Relaxed surfaces of ZrSc2N3 (Immm)

Miller indices refer to the conventional cell with roughly a = 3.2 Å, b = 4.5 Å, c = 9.6 Å. A slab's termination, or an adsorbate's site, needn't be the most stable one. Unless it was free, the lattice is the bulk crystal's, which may come from another functional.

A (103) slab (12 N, 8 Sc and 4 Zr atoms), relaxed in RPBE:
24
Lattice="4.5592 0 0 -2.2796 6.8545 0 0 0 21.8709" pbc="T T F"
N 2.28 2.304 7.521
N 0 4.565 7.514
N 2.28 6.827 7.514
Sc 2.28 0.003 7.6
Sc 0 2.268 7.587
Zr 2.28 4.58 7.616
N 2.28 4.573 9.744
Sc 0 0.002 9.804
N 0 2.28 9.77
Zr 2.28 2.266 9.812
Sc 0 4.583 9.82
N 0 6.852 9.765
N 0 0.004 12.101
Zr 2.28 0.018 12.059
Sc 0 2.282 12.067
N 2.28 2.287 12.106
N 0 4.565 12.127
Sc 2.28 4.555 12.051
Sc 0 0.016 14.284
Sc 2.28 2.281 14.27
Zr 0 4.558 14.255
N 0 6.834 14.35
N 0 2.312 14.357
N 2.28 4.574 14.357

A (103) slab with O added as an adsorbate (24 N, 1 O, 16 Sc and 8 Zr atoms), relaxed in RPBE with the first 24 atoms held:
49
Lattice="2.2796 6.8545 0 -9.1184 0 0 0 0 21.8709" pbc="T T F"
N -6.839 2.304 6.271
Sc -4.559 2.268 6.337
N -2.28 2.304 6.271
Sc 0 2.268 6.337
N -4.559 4.565 6.264
N 0 4.565 6.264
N -6.839 6.827 6.264
N -2.28 6.827 6.264
Sc -6.839 0.003 6.35
Sc -2.28 0.003 6.35
Zr -6.839 4.58 6.366
Zr -2.28 4.58 6.366
N -4.559 2.28 8.52
N 0 2.28 8.52
N -6.839 4.573 8.494
N -2.28 4.573 8.494
N -4.559 6.852 8.515
N 0 6.852 8.515
Sc -4.559 0.002 8.554
Sc 0 0.002 8.554
Zr -6.839 2.266 8.562
Zr -2.28 2.266 8.562
Sc -4.559 4.583 8.57
Sc 0 4.583 8.57
N 0 4.594 10.749
Zr -6.845 0.01 10.824
Sc -4.554 2.283 10.825
N -6.846 2.283 10.861
N -2.273 2.281 10.851
Sc -0.005 2.334 10.871
Sc -6.886 4.558 10.86
N -4.56 4.571 10.879
Sc -2.233 4.565 10.86
N -2.277 6.849 10.868
Zr 0.005 6.805 10.873
N 2.277 6.848 10.865
Zr -4.563 4.545 13.026
Sc -4.566 0.02 13.067
N -2.284 0.04 13.051
Sc 0.006 0.037 13.076
Sc -6.844 2.285 13.053
N -4.563 2.306 13.09
Sc -2.274 2.278 13.059
N 0.004 2.254 13.087
N -6.781 4.562 13.091
N -2.336 4.57 13.087
N -4.555 6.841 13.071
Zr 0.002 4.558 13.605
O 0 4.608 15.397

A (103) slab with O added as an adsorbate (24 N, 1 O, 16 Sc and 8 Zr atoms), relaxed in RPBE with the first 24 atoms held:
49
Lattice="2.2796 6.8545 0 -9.1184 0 0 0 0 21.8709" pbc="T T F"
N -6.839 2.304 6.271
Sc -4.559 2.268 6.337
N -2.28 2.304 6.271
Sc 0 2.268 6.337
N -4.559 4.565 6.264
N 0 4.565 6.264
N -6.839 6.827 6.264
N -2.28 6.827 6.264
Sc -6.839 0.003 6.35
Sc -2.28 0.003 6.35
Zr -6.839 4.58 6.366
Zr -2.28 4.58 6.366
N -4.559 2.28 8.52
N 0 2.28 8.52
N -6.839 4.573 8.494
N -2.28 4.573 8.494
N -4.559 6.852 8.515
N 0 6.852 8.515
Sc -4.559 0.002 8.554
Sc 0 0.002 8.554
Zr -6.839 2.266 8.562
Zr -2.28 2.266 8.562
Sc -4.559 4.583 8.57
Sc 0 4.583 8.57
Zr -6.886 0.001 10.846
Sc -4.557 2.278 10.803
N -2.262 2.3 10.84
Sc -6.865 4.559 10.838
Sc -2.235 4.575 10.837
N 2.268 6.846 10.838
N -2.297 6.854 10.842
N -6.858 2.254 10.852
Sc -0.004 2.296 10.885
N -4.542 4.567 10.862
N 0.012 4.585 10.872
Zr 0.036 6.834 10.861
N -2.39 0.136 12.944
Sc -4.565 0.036 13.032
Sc -6.85 2.26 13.036
Sc -2.271 2.307 13.032
N -6.711 4.458 12.953
Zr -4.563 4.529 12.997
N -4.561 2.308 13.082
N -2.259 4.59 13.122
N -4.582 6.81 13.095
N -0.001 2.336 13.177
Zr 0.063 4.602 13.347
Sc 2.151 6.735 13.409
O 1.014 5.594 14.759

A (103) slab (24 N, 16 Sc and 8 Zr atoms), relaxed in RPBE with the first 24 atoms held:
48
Lattice="2.2796 6.8545 0 -9.1184 0 0 0 0 21.8709" pbc="T T F"
N -6.839 2.304 6.271
Sc -4.559 2.268 6.337
N -2.28 2.304 6.271
Sc 0 2.268 6.337
N -4.559 4.565 6.264
N 0 4.565 6.264
N -6.839 6.827 6.264
N -2.28 6.827 6.264
Sc -6.839 0.003 6.35
Sc -2.28 0.003 6.35
Zr -6.839 4.58 6.366
Zr -2.28 4.58 6.366
N -4.559 2.28 8.52
N 0 2.28 8.52
N -6.839 4.573 8.494
N -2.28 4.573 8.494
N -4.559 6.852 8.515
N 0 6.852 8.515
Sc -4.559 0.002 8.554
Sc 0 0.002 8.554
Zr -6.839 2.266 8.562
Zr -2.28 2.266 8.562
Sc -4.559 4.583 8.57
Sc 0 4.583 8.57
Zr -6.839 0.014 10.815
Zr -2.28 0.014 10.815
Sc -4.559 2.282 10.82
Sc 0 2.282 10.82
Sc -6.839 4.558 10.805
Sc -2.28 4.558 10.805
N -4.559 0.003 10.851
N 0 0.003 10.851
N -6.839 2.284 10.853
N -2.28 2.284 10.853
N -4.559 4.567 10.877
N 0 4.566 10.877
Sc -4.559 0.015 13.035
Sc 0 0.015 13.035
Sc -6.838 2.282 13.023
Sc -2.28 2.282 13.022
Zr -4.559 4.555 13.007
Zr 0 4.555 13.008
N -4.559 2.311 13.108
N 0 2.311 13.107
N -6.839 4.571 13.112
N -2.28 4.571 13.112
N -4.559 6.834 13.098
N 0 6.834 13.097

A (010) slab (12 N, 8 Sc and 4 Zr atoms), relaxed in RPBE:
24
Lattice="3.2313 0 0 0 9.6934 0 0 0 21.8388" pbc="T T F"
N 1.616 1.585 7.493
N 1.616 4.847 7.535
N 1.616 8.108 7.493
Zr 0 0 7.62
Sc 0 3.242 7.577
Sc 0 6.452 7.577
N 0 0 9.733
Sc 1.616 1.647 9.798
N 0 3.23 9.753
Zr 1.616 4.847 9.795
N 0 6.463 9.753
Sc 1.616 8.047 9.798
Zr 0 0 12.043
Sc 0 3.2 12.041
Sc 0 6.493 12.041
N 1.616 1.616 12.086
N 1.616 4.847 12.106
N 1.616 8.077 12.086
Zr 1.616 4.847 14.219
N 0 0 14.303
Sc 1.616 1.605 14.262
N 0 3.262 14.346
N 0 6.432 14.346
Sc 1.616 8.088 14.262

A (010) slab with O added as an adsorbate (24 N, 1 O, 16 Sc and 8 Zr atoms), relaxed in RPBE with the first 24 atoms held:
49
Lattice="6.4626 0 0 0 9.6934 0 0 0 21.8388" pbc="T T F"
N 1.616 1.585 6.243
N 4.847 1.585 6.243
N 1.616 8.108 6.243
N 4.847 8.108 6.243
Sc 0 3.242 6.327
Sc 3.231 3.242 6.327
N 1.616 4.847 6.285
N 4.847 4.847 6.285
Sc 0 6.452 6.327
Sc 3.231 6.452 6.327
Zr 0 0 6.37
Zr 3.231 0 6.37
N 0 0 8.483
N 3.231 0 8.483
Sc 1.616 1.647 8.548
Sc 4.847 1.647 8.548
N 0 3.23 8.503
N 3.231 3.23 8.503
Zr 1.616 4.847 8.545
Zr 4.847 4.847 8.545
N 0 6.463 8.503
N 3.231 6.463 8.503
Sc 1.616 8.047 8.548
Sc 4.847 8.047 8.548
N 1.616 4.847 10.709
Zr 0.004 0 10.813
Zr 3.228 0 10.812
N 4.847 1.607 10.828
Sc 0.035 3.245 10.847
Sc 3.197 3.245 10.847
Sc 0.035 6.449 10.847
Sc 3.197 6.449 10.847
N 4.847 8.086 10.827
N 1.616 1.619 10.853
N 4.847 4.847 10.877
N 1.616 8.074 10.853
N 0.01 0 13.031
N 3.221 0 13.031
Sc 1.616 1.606 13.046
Sc 4.847 1.629 13.034
Zr 4.847 4.847 13.016
Sc 1.616 8.088 13.046
Sc 4.847 8.065 13.034
N 3.274 3.228 13.067
N 6.42 3.228 13.067
N 3.274 6.465 13.067
N 6.42 6.466 13.067
Zr 1.617 4.847 13.596
O 1.618 4.849 15.389

A (010) slab with O added as an adsorbate (24 N, 1 O, 16 Sc and 8 Zr atoms), relaxed in RPBE with the first 24 atoms held:
49
Lattice="6.4626 0 0 0 9.6934 0 0 0 21.8388" pbc="T T F"
N 1.616 1.585 6.243
N 4.847 1.585 6.243
N 1.616 8.108 6.243
N 4.847 8.108 6.243
Sc 0 3.242 6.327
Sc 3.231 3.242 6.327
N 1.616 4.847 6.285
N 4.847 4.847 6.285
Sc 0 6.452 6.327
Sc 3.231 6.452 6.327
Zr 0 0 6.37
Zr 3.231 0 6.37
N 0 0 8.483
N 3.231 0 8.483
Sc 1.616 1.647 8.548
Sc 4.847 1.647 8.548
N 0 3.23 8.503
N 3.231 3.23 8.503
Zr 1.616 4.847 8.545
Zr 4.847 4.847 8.545
N 0 6.463 8.503
N 3.231 6.463 8.503
Sc 1.616 8.047 8.548
Sc 4.847 8.047 8.548
Zr 0 0 10.763
Zr 3.231 0 10.807
N 1.629 1.603 10.811
N 4.834 1.603 10.811
Sc 0 3.244 10.83
Sc 0 6.449 10.83
N 1.629 8.09 10.811
N 4.834 8.09 10.811
Sc 3.231 3.263 10.863
N 1.616 4.847 10.873
N 4.847 4.847 10.873
Sc 3.231 6.43 10.863
N 0 3.063 12.91
N 0 6.631 12.91
N 0 0 13.013
N 3.231 0 13.002
Sc 1.596 1.602 12.998
Sc 4.867 1.602 12.998
Sc 1.596 8.092 12.998
Sc 4.867 8.092 12.998
N 3.231 3.283 13.158
N 3.231 6.41 13.158
Zr 1.524 4.847 13.293
Zr 4.939 4.847 13.293
O 0 4.847 14.687

A (010) slab (24 N, 16 Sc and 8 Zr atoms), relaxed in RPBE with the first 24 atoms held:
48
Lattice="6.4626 0 0 0 9.6934 0 0 0 21.8388" pbc="T T F"
N 1.616 1.585 6.243
N 4.847 1.585 6.243
N 1.616 8.108 6.243
N 4.847 8.108 6.243
Sc 0 3.242 6.327
Sc 3.231 3.242 6.327
N 1.616 4.847 6.285
N 4.847 4.847 6.285
Sc 0 6.452 6.327
Sc 3.231 6.452 6.327
Zr 0 0 6.37
Zr 3.231 0 6.37
N 0 0 8.483
N 3.231 0 8.483
Sc 1.616 1.647 8.548
Sc 4.847 1.647 8.548
N 0 3.23 8.503
N 3.231 3.23 8.503
Zr 1.616 4.847 8.545
Zr 4.847 4.847 8.545
N 0 6.463 8.503
N 3.231 6.463 8.503
Sc 1.616 8.047 8.548
Sc 4.847 8.047 8.548
Zr 0 0 10.794
Zr 3.231 0 10.793
N 1.616 1.615 10.836
N 4.847 1.615 10.835
Sc 0 3.204 10.792
Sc 3.231 3.204 10.792
Sc 0 6.489 10.792
Sc 3.231 6.489 10.792
N 1.616 8.079 10.836
N 4.847 8.079 10.835
N 1.616 4.847 10.858
N 4.847 4.847 10.858
Sc 1.616 1.606 13.013
Sc 4.847 1.606 13.013
Zr 1.617 4.847 12.972
Zr 4.847 4.847 12.971
Sc 1.616 8.088 13.014
Sc 4.847 8.087 13.013
N 0 0 13.055
N 3.231 0 13.055
N 0 3.26 13.1
N 3.232 3.26 13.1
N 0 6.433 13.1
N 3.232 6.433 13.099
